Relaxed structures from a DFT study of a regular Si-N bond near the interface of nitrided SiO2 on Si(001)

They can include metastable forms and reference structures, such as a clean host or a free molecule. Learned potentials proposed many of the starting structures, and made any amorphous part.

A reaction's end (H7N9O79Si169), relaxed in r2SCAN:
264
Lattice="12.1738 0 0 0 12.1738 0 0.1774 0.0424 29.7856" pbc="T T T"
O 0.745 5.769 0.131
O 4.861 9.846 0.167
O 7.215 2.593 0.306
Si 10.695 11.721 0.335
Si 1.612 0.289 0.369
Si 8.764 3.048 0.557
O 1.287 3.411 0.643
Si 4.032 5.382 0.552
Si 10.766 7.878 0.594
Si 6.359 10.364 0.61
Si 5.782 1.914 0.667
Si 8.485 6.997 0.729
Si 3.414 9.279 0.721
Si 0.073 6.34 1.558
Si 9.791 1.259 1.735
Si 1.411 2.209 1.748
Si 10.943 9.874 1.808
Si 4.854 3.664 1.902
Si 8.61 4.964 1.884
Si 3.756 7.29 1.873
Si 7.347 8.645 1.906
Si 6.104 0.036 2.001
Si 2.418 10.937 1.966
Si 11.643 1.841 3.101
Si 10.558 5.44 3.089
Si 1.838 6.755 3.122
Si 8.027 0.616 3.217
Si 6.737 4.323 3.196
Si 5.555 7.918 3.242
Si 9.166 9.284 3.245
Si 0.594 10.302 3.245
Si 3.078 2.97 3.251
Si 4.24 11.642 3.299
Si 9.856 7.327 4.445
Si 0.035 0.026 4.53
Si 7.378 2.475 4.533
Si 11.054 3.649 4.522
Si 2.429 4.884 4.485
Si 6.147 6.105 4.599
Si 1.252 8.506 4.586
Si 4.898 9.76 4.568
Si 3.701 1.246 4.688
Si 8.579 11.027 4.66
Si 5.574 1.861 5.948
Si 9.206 3.08 5.89
Si 0.661 4.278 5.912
Si 4.269 5.488 5.88
Si 8.025 6.721 5.867
Si 11.602 7.917 5.918
Si 3.087 9.135 5.927
Si 6.724 10.379 5.938
Si 1.837 0.621 5.953
Si 10.43 11.613 5.96
Si 6.142 0.023 7.304
Si 9.804 1.268 7.286
Si 1.261 2.47 7.292
Si 4.916 3.691 7.276
Si 8.6 4.909 7.262
Si 0.046 6.101 7.279
Si 3.692 7.302 7.276
Si 7.374 8.533 7.253
Si 11.02 9.752 7.285
Si 2.472 10.958 7.285
Si 7.983 0.628 8.636
Si 3.094 3.071 8.645
Si 6.751 4.314 8.621
Si 10.407 5.515 8.647
Si 1.871 6.707 8.649
Si 5.537 7.914 8.616
Si 9.182 9.148 8.632
Si 4.302 11.58 8.638
Si 11.618 1.87 8.655
Si 0.67 10.337 8.656
Si 0.062 0.014 9.975
Si 3.689 1.233 9.985
Si 7.368 2.469 9.96
Si 11.029 3.705 10.004
Si 2.508 4.903 10.025
Si 6.15 6.124 10.02
Si 9.787 7.335 10.018
Si 1.262 8.515 10.035
Si 4.901 9.736 9.984
Si 8.576 10.967 9.992
Si 5.531 1.858 11.297
Si 9.192 3.096 11.321
Si 6.73 10.346 11.326
Si 10.422 11.567 11.325
Si 1.876 0.603 11.355
Si 0.682 4.287 11.378
Si 4.327 5.545 11.406
Si 7.971 6.722 11.396
Si 11.6 7.931 11.402
Si 3.088 9.126 11.392
Si 9.838 1.256 12.611
Si 6.084 12.185 12.629
Si 1.317 2.441 12.702
Si 4.992 3.681 12.681
Si 8.59 4.877 12.743
Si 7.334 8.555 12.742
Si 2.424 10.941 12.745
Si 12.218 6.094 12.752
Si 3.712 7.36 12.832
Si 10.997 9.779 12.754
Si 7.961 0.665 13.849
Si 11.657 1.798 14.02
Si 3.19 3.057 14.01
Si 4.271 11.559 14.033
Si 6.776 4.263 14.117
Si 10.421 5.416 14.123
Si 1.826 6.733 14.147
Si 9.153 9.191 14.087
Si 5.568 7.983 14.205
Si 0.612 10.352 14.189
Si 8.522 11.135 15.303
Si 3.757 1.23 15.371
Si 7.412 2.367 15.356
Si 2.53 4.841 15.364
Si 9.78 7.304 15.366
Si 12.188 0.045 15.524
Si 11.059 3.54 15.465
Si 6.172 6.057 15.515
Si 1.175 8.523 15.598
Si 4.955 9.891 15.556
Si 5.752 1.297 16.618
Si 1.87 0.911 16.73
Si 9.373 2.396 16.662
Si 0.892 3.858 16.702
Si 4.17 5.823 16.732
Si 7.938 6.999 16.745
Si 6.613 11.242 16.694
Si 10.111 12.173 16.69
Si 3.179 8.894 16.808
Si 11.362 8.098 16.883
H 10.789 9.472 16.924
O 3.704 7.361 17.031
O 7.254 8.515 17.024
H 10.508 5.473 17.082
O 1.401 2.396 17.277
H 10.141 5.053 17.571
H 5.577 1.859 17.984
O 0.752 4.874 17.969
O 2.339 12.149 17.998
O 9.04 3.196 18.107
O 4.216 5.17 18.232
N 9.953 11.357 18.249
O 0.407 10.497 18.384
N 7.172 10.831 18.362
Si 7.029 9.129 18.525
N 2.994 9.487 18.452
Si 1.95 10.802 18.819
O 5.554 8.743 19.021
Si 8.396 6.733 19.059
Si 8.467 11.681 19.107
Si 11.194 10.602 19.216
O 8.186 1.107 19.316
Si 11.178 7.492 19.25
O 8.118 8.326 19.439
Si 8.385 2.709 19.513
Si 0.834 5.236 19.539
O 7.119 5.89 19.567
Si 4.063 8.747 19.615
Si 3.8 5.598 19.748
N 9.925 6.254 19.737
O 0.421 6.807 19.704
O 6.912 3.323 19.863
O 3.709 7.202 19.96
O 2.329 4.997 20.102
N 10.967 9.042 20.06
O 11.861 4.373 20.292
O 1.96 11.047 20.416
O 11.332 11.727 20.398
Si 6.539 4.752 20.547
O 8.757 11.156 20.62
Si 10.35 4.827 20.729
O 4.939 4.926 20.689
N 9.387 3.318 20.808
O 4.044 9.637 20.975
Si 10.081 11.687 21.433
Si 2.912 10.592 21.642
Si 10.734 9.03 21.796
O 7.337 4.996 21.941
O 9.811 0.91 22.1
Si 9.297 2.414 22.318
O 10.479 5.353 22.276
O 9.426 8.2 22.251
O 3.469 11.958 22.298
O 10.486 10.511 22.438
O 12.038 8.479 22.589
O 2.162 9.722 22.765
O 7.831 2.251 23.035
O 5.84 0.511 23.088
O 10.367 3.015 23.355
Si 7.048 5.647 23.392
O 5.451 5.526 23.48
O 7.43 7.215 23.543
Si 4.3 0.328 23.559
O 0.42 4.434 23.612
Si 10.986 4.489 23.555
Si 0.947 9.112 23.616
Si 8.739 8.167 23.728
Si 6.981 1.234 23.99
O 2.896 5.238 24.003
O 3.849 1.783 24.154
O 8.385 9.651 24.307
O 7.8 4.781 24.537
O 7.922 0.081 24.57
Si 4.368 5.433 24.643
O 1.431 7.913 24.586
O 0.367 10.274 24.567
Si 1.572 4.64 24.716
H 9.655 7.527 24.665
O 4.142 11.405 24.741
O 10.381 5.033 24.947
O 10.287 11.45 25.09
O 6.18 1.96 25.241
Si 8.731 10.998 25.155
Si 4.623 2.463 25.44
O 1.875 3.294 25.549
O 4.657 4.086 25.499
O 4.504 6.794 25.505
Si 8.972 4.636 25.653
Si 11.661 10.918 25.743
O 1.097 5.656 25.858
O 5.35 9.394 25.885
Si 0.894 7.229 25.952
Si 4.348 10.657 26.142
O 11.497 7.446 26.215
O 9.04 3.134 26.255
Si 5.254 7.868 26.462
O 0.355 12.055 26.49
O 2.968 10.009 26.713
O 8.358 10.763 26.709
O 6.733 7.363 26.792
N 3.767 2.045 26.899
O 8.698 5.644 26.865
O 11.256 9.882 26.909
Si 2.284 2.933 27.077
O 1.689 7.783 27.231
O 9.21 8.193 27.246
O 4.849 11.748 27.249
Si 10.808 8.401 27.317
O 10.791 1.485 27.475
Si 8.137 7.011 27.487
Si 9.388 2.261 27.585
O 1.147 2.024 27.738
Si 2.858 8.744 27.733
Si 12.239 0.844 27.763
H 7.26 1.342 27.785
O 4.289 7.965 27.764
N 8.226 1.046 27.855
Si 4.205 0.846 28.047
O 2.335 4.247 28.05
Si 8.437 11.547 28.124
O 9.535 3.31 28.832
O 11.34 8.081 28.795
O 9.858 11.327 28.899
O 2.942 0.412 28.969
O 5.343 1.48 29.009
O 7.29 10.848 29.026
O 7.922 6.805 29.061
H 5.116 5.623 29.175
O 2.552 9.191 29.241
N 0.208 0.107 29.345
Si 2.09 4.7 29.606

A reaction's end (H7N9O79Si169), relaxed in r2SCAN:
264
Lattice="12.1738 0 0 0 12.1738 0 0.1774 0.0424 29.7856" pbc="T T T"
O 0.732 5.774 0.133
O 4.838 9.844 0.177
O 7.2 2.581 0.283
Si 10.677 11.713 0.336
Si 1.581 0.29 0.364
Si 8.751 3.032 0.53
Si 4.019 5.383 0.542
O 1.276 3.412 0.639
Si 10.752 7.873 0.572
Si 6.343 10.348 0.605
Si 5.766 1.909 0.653
Si 8.47 7.002 0.705
Si 3.396 9.274 0.738
Si 0.061 6.347 1.558
Si 9.781 1.258 1.728
Si 1.398 2.211 1.745
Si 8.604 4.961 1.849
Si 10.942 9.866 1.796
Si 4.847 3.664 1.891
Si 3.749 7.286 1.879
Si 7.34 8.64 1.903
Si 6.101 0.033 1.986
Si 2.404 10.945 1.966
Si 11.633 1.846 3.096
Si 10.545 5.442 3.074
Si 1.829 6.76 3.124
Si 8.019 0.62 3.209
Si 3.073 2.974 3.243
Si 6.737 4.328 3.178
Si 5.552 7.921 3.242
Si 9.164 9.285 3.235
Si 0.586 10.305 3.245
Si 4.237 11.649 3.29
Si 9.857 7.331 4.437
Si 0.032 0.033 4.527
Si 7.379 2.485 4.521
Si 11.052 3.658 4.513
Si 2.429 4.889 4.482
Si 6.155 6.109 4.59
Si 1.254 8.514 4.586
Si 4.899 9.771 4.564
Si 8.583 11.034 4.649
Si 3.703 1.255 4.681
Si 1.838 0.632 5.947
Si 5.577 1.877 5.94
Si 9.209 3.089 5.882
Si 0.66 4.288 5.907
Si 4.276 5.503 5.87
Si 8.031 6.731 5.861
Si 11.603 7.926 5.915
Si 3.091 9.149 5.925
Si 6.729 10.394 5.931
Si 10.428 11.624 5.958
Si 7.386 8.548 7.243
Si 6.152 0.043 7.298
Si 9.808 1.283 7.283
Si 1.266 2.483 7.288
Si 4.93 3.713 7.264
Si 8.615 4.92 7.255
Si 0.054 6.113 7.276
Si 3.705 7.318 7.27
Si 11.027 9.765 7.283
Si 2.481 10.975 7.284
Si 7.99 0.651 8.64
Si 3.107 3.101 8.627
Si 6.77 4.329 8.612
Si 10.417 5.53 8.648
Si 1.882 6.727 8.642
Si 5.555 7.934 8.608
Si 9.19 9.165 8.632
Si 4.314 11.604 8.633
Si 11.622 1.886 8.654
Si 0.677 10.358 8.654
Si 0.072 0.034 9.979
Si 3.712 1.274 9.966
Si 7.385 2.496 9.97
Si 11.039 3.721 10.009
Si 2.523 4.925 10.018
Si 6.181 6.142 10.004
Si 9.8 7.354 10.019
Si 1.277 8.537 10.03
Si 4.928 9.76 9.975
Si 8.589 10.988 9.992
Si 1.9 0.664 11.328
Si 5.545 1.882 11.302
Si 9.207 3.123 11.342
Si 6.752 10.366 11.335
Si 10.429 11.589 11.333
Si 0.695 4.314 11.374
Si 4.362 5.562 11.378
Si 7.989 6.739 11.403
Si 11.614 7.96 11.4
Si 3.113 9.156 11.372
Si 6.113 0.038 12.636
Si 9.852 1.277 12.628
Si 1.328 2.479 12.712
Si 5.005 3.711 12.681
Si 12.227 6.121 12.746
Si 2.481 11.012 12.686
Si 8.605 4.907 12.774
Si 3.762 7.378 12.789
Si 7.365 8.572 12.753
Si 11.014 9.805 12.762
Si 7.98 0.684 13.877
Si 11.664 1.841 14.038
Si 3.203 3.104 14.019
Si 4.304 11.586 14.035
Si 6.781 4.272 14.135
Si 1.882 6.751 14.075
Si 9.181 9.188 14.12
Si 0.675 10.47 14.101
Si 10.441 5.465 14.157
Si 5.591 7.993 14.206
Si 8.553 11.143 15.321
Si 3.802 1.27 15.36
Si 7.425 2.381 15.393
Si 2.511 4.888 15.374
Si 1.357 8.645 15.394
Si 12.231 0.095 15.536
Si 11.031 3.578 15.492
Si 6.172 6.066 15.527
Si 9.861 7.336 15.452
Si 5.013 9.914 15.56
Si 5.78 1.279 16.646
H 10.998 9.734 16.612
Si 10.133 0.04 16.684
Si 1.93 0.978 16.727
Si 9.379 2.395 16.712
Si 0.851 3.897 16.709
Si 11.611 8.373 16.652
Si 6.664 11.212 16.737
Si 4.143 5.852 16.754
Si 7.959 6.947 16.779
Si 3.232 8.947 16.786
O 3.694 7.398 17.041
O 7.297 8.465 17.075
O 1.428 2.455 17.278
O 2.488 0.06 17.983
H 5.573 1.851 18.002
O 0.55 4.878 17.977
O 9.073 3.048 18.221
O 4.068 5.168 18.239
N 9.973 11.451 18.271
N 2.95 9.516 18.432
N 7.213 10.744 18.398
O 0.442 10.808 18.354
Si 7.013 9.049 18.579
H 10.058 7.415 18.695
H 9.931 5.337 18.843
Si 2.008 10.912 18.798
Si 11.405 7.936 18.933
O 5.487 8.742 18.969
Si 8.145 6.558 19.1
Si 8.47 11.633 19.147
Si 11.27 10.864 19.251
O 8.025 1.01 19.378
Si 0.626 5.252 19.548
O 6.696 5.946 19.529
O 7.99 8.163 19.549
Si 8.317 2.593 19.597
Si 4.012 8.737 19.597
N 9.385 5.507 19.687
O 0.167 6.813 19.663
O 6.876 3.325 19.838
Si 3.652 5.583 19.76
O 3.643 7.198 19.969
N 11.195 9.277 20.02
O 2.14 5.068 20.092
O 11.713 4.326 20.321
O 1.983 11.106 20.403
Si 6.351 4.712 20.51
O 11.294 11.97 20.46
O 8.824 11.085 20.642
O 4.736 4.795 20.699
Si 10.166 4.517 20.843
N 9.325 2.989 20.96
O 4.024 9.639 20.951
Si 10.093 11.654 21.513
Si 2.924 10.622 21.628
Si 10.896 9.029 21.721
O 7.227 4.954 21.866
O 9.56 8.198 22.114
O 10.308 5.179 22.332
O 3.49 11.986 22.277
O 9.659 0.68 22.424
O 10.656 10.472 22.425
Si 9.254 2.224 22.506
O 12.153 8.417 22.544
O 2.184 9.775 22.772
O 5.825 0.467 23.166
O 7.8 2.211 23.242
Si 7.047 5.647 23.32
O 10.398 2.871 23.445
O 7.539 7.188 23.387
O 5.45 5.621 23.484
Si 4.268 0.327 23.581
O 0.376 4.43 23.608
Si 10.938 4.384 23.61
Si 8.853 8.127 23.592
Si 0.997 9.098 23.612
O 2.893 5.207 23.97
Si 6.938 1.155 24.125
O 3.832 1.792 24.157
O 8.478 9.585 24.243
O 7.784 4.778 24.476
H 9.77 7.464 24.514
Si 4.357 5.437 24.629
O 1.513 7.917 24.588
O 0.361 10.222 24.574
Si 1.559 4.629 24.687
O 7.846 12.144 24.68
O 4.038 11.405 24.752
O 10.347 4.944 25
O 10.284 11.418 25.088
Si 8.746 10.908 25.162
O 6.12 1.88 25.358
Si 4.584 2.459 25.462
O 1.85 3.286 25.533
O 4.672 4.08 25.462
O 4.447 6.779 25.532
Si 8.897 4.582 25.645
Si 11.659 10.886 25.742
O 1.117 5.653 25.831
Si 0.934 7.226 25.936
O 5.291 9.395 25.865
Si 4.289 10.655 26.145
O 8.935 3.073 26.237
O 11.532 7.449 26.161
Si 5.219 7.871 26.455
O 0.35 12.029 26.484
O 2.924 10.003 26.743
O 8.396 10.644 26.72
O 6.71 7.38 26.755
N 3.716 2.057 26.909
O 8.591 5.577 26.859
O 11.249 9.859 26.916
Si 2.232 2.937 27.072
O 1.694 7.751 27.246
O 9.224 8.11 27.155
O 4.806 11.751 27.241
Si 10.811 8.361 27.278
O 10.748 1.437 27.431
Si 8.106 6.988 27.449
Si 9.337 2.202 27.555
Si 12.205 0.828 27.745
H 7.223 1.246 27.712
O 1.086 2.033 27.722
N 8.191 0.97 27.825
O 4.287 7.978 27.78
Si 2.842 8.732 27.757
Si 4.168 0.851 28.044
O 2.29 4.253 28.04
Si 8.427 11.477 28.111
O 9.511 3.256 28.796
O 11.313 8.03 28.765
O 9.837 11.296 28.913
O 2.903 0.415 28.96
O 5.31 1.475 29.005
O 7.907 6.838 29.033
O 7.268 10.789 29.005
H 5.103 5.63 29.167
N 0.18 0.106 29.336
O 2.526 9.169 29.265
Si 2.072 4.704 29.6

A reaction's end (H7N9O79Si169), relaxed in r2SCAN:
264
Lattice="12.1738 0 0 0 12.1738 0 0.1774 0.0424 29.7856" pbc="T T T"
O 0.747 5.769 0.13
O 4.861 9.849 0.168
O 7.213 2.59 0.305
Si 10.693 11.719 0.336
Si 1.611 0.285 0.372
Si 8.762 3.048 0.556
O 1.289 3.412 0.645
Si 4.035 5.383 0.552
Si 10.766 7.878 0.6
Si 6.359 10.366 0.61
Si 5.781 1.911 0.666
Si 8.487 6.993 0.732
Si 3.414 9.281 0.721
Si 0.075 6.338 1.558
Si 9.79 1.259 1.734
Si 1.412 2.208 1.748
Si 10.941 9.874 1.811
Si 4.854 3.662 1.902
Si 8.61 4.962 1.888
Si 3.755 7.292 1.872
Si 7.347 8.644 1.902
Si 6.104 0.036 2.004
Si 2.418 10.935 1.97
Si 11.642 1.841 3.1
Si 10.559 5.439 3.09
Si 1.839 6.755 3.122
Si 8.027 0.617 3.218
Si 6.737 4.322 3.198
Si 5.555 7.919 3.241
Si 9.163 9.284 3.246
Si 0.593 10.302 3.247
Si 3.079 2.969 3.251
Si 4.24 11.642 3.301
Si 9.855 7.327 4.445
Si 0.034 0.027 4.53
Si 7.378 2.475 4.534
Si 11.055 3.648 4.522
Si 2.429 4.884 4.485
Si 6.146 6.106 4.599
Si 1.251 8.505 4.586
Si 4.897 9.76 4.569
Si 3.701 1.247 4.689
Si 8.578 11.028 4.66
Si 5.573 1.862 5.95
Si 9.206 3.081 5.89
Si 0.661 4.279 5.912
Si 4.269 5.489 5.88
Si 8.025 6.723 5.867
Si 11.6 7.918 5.918
Si 3.085 9.135 5.927
Si 6.722 10.38 5.939
Si 1.836 0.622 5.953
Si 10.428 11.614 5.96
Si 6.14 0.024 7.306
Si 9.804 1.27 7.285
Si 1.26 2.471 7.292
Si 4.916 3.693 7.276
Si 8.6 4.91 7.261
Si 0.045 6.102 7.277
Si 3.691 7.303 7.276
Si 7.374 8.535 7.253
Si 11.019 9.754 7.284
Si 2.471 10.958 7.285
Si 7.983 0.631 8.635
Si 3.093 3.072 8.644
Si 6.751 4.316 8.62
Si 10.407 5.517 8.646
Si 1.869 6.71 8.648
Si 5.537 7.917 8.616
Si 9.182 9.152 8.633
Si 4.299 11.582 8.639
Si 11.618 1.871 8.654
Si 0.668 10.339 8.656
Si 0.06 0.015 9.976
Si 3.684 1.234 9.986
Si 7.367 2.471 9.959
Si 11.029 3.707 10.002
Si 2.506 4.904 10.023
Si 6.15 6.126 10.018
Si 9.787 7.338 10.016
Si 1.26 8.517 10.033
Si 4.901 9.738 9.984
Si 8.577 10.972 9.994
Si 5.528 1.858 11.293
Si 9.192 3.098 11.317
Si 6.731 10.351 11.327
Si 10.422 11.571 11.33
Si 1.87 0.607 11.359
Si 0.681 4.291 11.377
Si 4.326 5.547 11.401
Si 7.971 6.726 11.394
Si 11.599 7.935 11.402
Si 3.086 9.131 11.388
Si 9.837 1.263 12.614
Si 6.082 12.189 12.63
Si 1.31 2.446 12.708
Si 4.986 3.68 12.674
Si 8.588 4.877 12.737
Si 7.341 8.56 12.74
Si 2.424 10.945 12.745
Si 12.217 6.098 12.751
Si 3.71 7.364 12.823
Si 10.997 9.782 12.758
Si 7.96 0.668 13.849
Si 11.647 1.817 14.032
Si 3.187 3.06 14.01
Si 4.269 11.565 14.034
Si 6.773 4.256 14.104
Si 10.415 5.425 14.119
Si 1.827 6.739 14.141
Si 9.159 9.189 14.096
Si 5.568 7.988 14.19
Si 0.612 10.36 14.19
Si 8.529 11.14 15.302
Si 3.756 1.236 15.376
Si 7.411 2.368 15.357
Si 2.522 4.846 15.359
Si 9.788 7.295 15.373
Si 12.187 0.057 15.525
Si 11.04 3.57 15.477
Si 6.169 6.055 15.483
Si 4.96 9.891 15.548
Si 1.18 8.529 15.594
Si 5.754 1.293 16.62
Si 1.865 0.926 16.734
Si 9.368 2.419 16.669
Si 0.874 3.873 16.694
Si 4.178 5.824 16.708
Si 7.93 6.978 16.722
Si 6.619 11.235 16.69
Si 10.116 12.184 16.691
Si 3.188 8.895 16.799
Si 11.377 8.081 16.882
H 10.791 9.449 16.935
O 3.712 7.361 17.019
O 7.248 8.494 17.012
O 1.388 2.413 17.275
O 0.694 4.898 17.947
H 5.581 1.852 17.988
O 2.331 12.159 18
O 9.03 3.225 18.105
O 4.258 5.158 18.2
N 9.965 11.352 18.243
N 3.011 9.494 18.442
O 0.416 10.485 18.382
N 7.188 10.813 18.351
Si 7.045 9.11 18.516
Si 1.958 10.803 18.814
Si 8.413 6.694 19.02
O 5.574 8.744 19.036
Si 8.475 11.675 19.094
Si 11.194 7.476 19.237
Si 11.201 10.588 19.211
O 8.197 1.103 19.287
O 8.144 8.291 19.407
Si 8.386 2.706 19.504
Si 0.839 5.226 19.522
O 7.144 5.857 19.554
Si 4.072 8.74 19.604
Si 3.817 5.585 19.708
N 9.953 6.213 19.674
O 0.434 6.797 19.714
O 6.91 3.298 19.876
O 3.72 7.188 19.906
O 2.347 4.965 20.03
N 10.972 9.026 20.055
O 11.887 4.35 20.291
O 1.969 11.044 20.411
O 11.337 11.71 20.396
Si 6.545 4.737 20.543
O 8.757 11.156 20.61
Si 10.368 4.805 20.7
O 4.945 4.924 20.672
N 9.394 3.307 20.796
O 4.03 9.607 20.98
Si 10.081 11.681 21.425
Si 2.911 10.581 21.641
H 1.891 7.062 21.804
Si 10.726 9.021 21.792
O 7.332 4.989 21.941
O 9.817 0.904 22.093
O 10.491 5.347 22.246
O 9.416 8.191 22.242
Si 9.303 2.409 22.31
O 3.481 11.945 22.293
H 2.236 6.72 22.363
O 10.472 10.503 22.432
O 12.021 8.48 22.604
O 2.146 9.734 22.77
O 7.839 2.246 23.032
O 5.843 0.512 23.08
O 10.375 3.015 23.341
Si 7.043 5.641 23.391
Si 10.99 4.492 23.535
O 5.446 5.517 23.485
O 7.426 7.209 23.544
Si 4.305 0.32 23.555
O 0.424 4.435 23.612
Si 0.938 9.114 23.623
Si 8.736 8.16 23.724
Si 6.986 1.23 23.984
O 2.901 5.219 24.028
O 3.851 1.772 24.156
O 8.387 9.642 24.309
O 7.795 4.775 24.537
O 7.922 0.072 24.561
O 1.424 7.924 24.605
O 0.362 10.281 24.569
Si 1.565 4.632 24.728
Si 4.375 5.418 24.659
H 9.657 7.52 24.657
O 4.154 11.396 24.738
O 10.376 5.04 24.922
O 10.283 11.45 25.094
O 6.184 1.949 25.239
Si 8.729 10.992 25.154
Si 4.627 2.449 25.443
O 4.667 4.071 25.51
O 4.509 6.781 25.518
O 1.865 3.284 25.559
Si 8.977 4.638 25.643
Si 11.658 10.92 25.747
O 1.089 5.654 25.863
O 5.351 9.384 25.888
Si 0.888 7.227 25.963
Si 4.35 10.648 26.14
O 9.054 3.139 26.25
O 11.49 7.441 26.228
Si 5.255 7.861 26.471
O 0.352 12.057 26.494
O 2.968 10 26.708
O 8.352 10.762 26.708
O 6.733 7.357 26.803
N 3.766 2.033 26.9
O 8.71 5.65 26.854
O 11.256 9.882 26.912
Si 2.286 2.925 27.084
O 1.688 7.775 27.243
O 9.206 8.198 27.255
Si 10.804 8.403 27.324
O 4.848 11.738 27.25
O 10.795 1.491 27.483
Si 8.142 7.007 27.489
Si 9.391 2.266 27.583
Si 2.856 8.741 27.735
Si 12.239 0.843 27.77
N 8.228 1.049 27.847
H 7.263 1.345 27.771
O 1.152 2.019 27.753
O 4.288 7.962 27.77
Si 4.205 0.835 28.05
O 2.341 4.242 28.052
Si 8.436 11.55 28.121
O 9.53 3.315 28.831
O 11.338 8.087 28.802
O 9.857 11.329 28.896
O 2.944 0.401 28.973
O 5.343 1.472 29.01
O 7.289 10.856 29.027
O 7.932 6.789 29.062
H 5.119 5.622 29.176
O 2.552 9.198 29.241
N 0.207 0.102 29.35
Si 2.093 4.7 29.607
